Relaxed crystal structures

AgZn2InSe4 (I-4), relaxed in r2SCAN:
{"group": "I-4", "cell": {"a": 5.875, "c": 11.677}, "sites": [["Zn", "2a", 0, 0, 0], ["Zn", "2c", 0, 0.5, 0.25], ["In", "2b", 0, 0, 0.5], ["Ag", "2d", 0, 0.5, 0.75], ["Se", "8g", 0.2265, 0.2524, 0.1249]]}

HgZn3Se4 (I-42m), relaxed in r2SCAN:
{"group": "I-42m", "cell": {"a": 5.793, "c": 11.556}, "sites": [["Hg", "2a", 0, 0, 0], ["Zn", "2b", 0, 0, 0.5], ["Zn", "4d", 0, 0.5, 0.25], ["Se", "8i", 0.2655, 0.2655, 0.1317]]}

Zn2AuAlSe4 (I-4), relaxed in r2SCAN:
{"group": "I-4", "cell": {"a": 5.717, "c": 11.483}, "sites": [["Zn", "2a", 0, 0, 0], ["Zn", "2c", 0, 0.5, 0.25], ["Al", "2b", 0, 0, 0.5], ["Au", "2d", 0, 0.5, 0.75], ["Se", "8g", 0.2433, 0.266, 0.1191]]}

Zn2GeSe4 (I-4), relaxed in r2SCAN:
{"group": "I-4", "cell": {"a": 5.483, "c": 11.128}, "sites": [["Zn", "2a", 0, 0, 0], ["Zn", "2c", 0, 0.5, 0.25], ["Ge", "2b", 0, 0, 0.5], ["Se", "8g", 0.2744, 0.2412, 0.131]]}
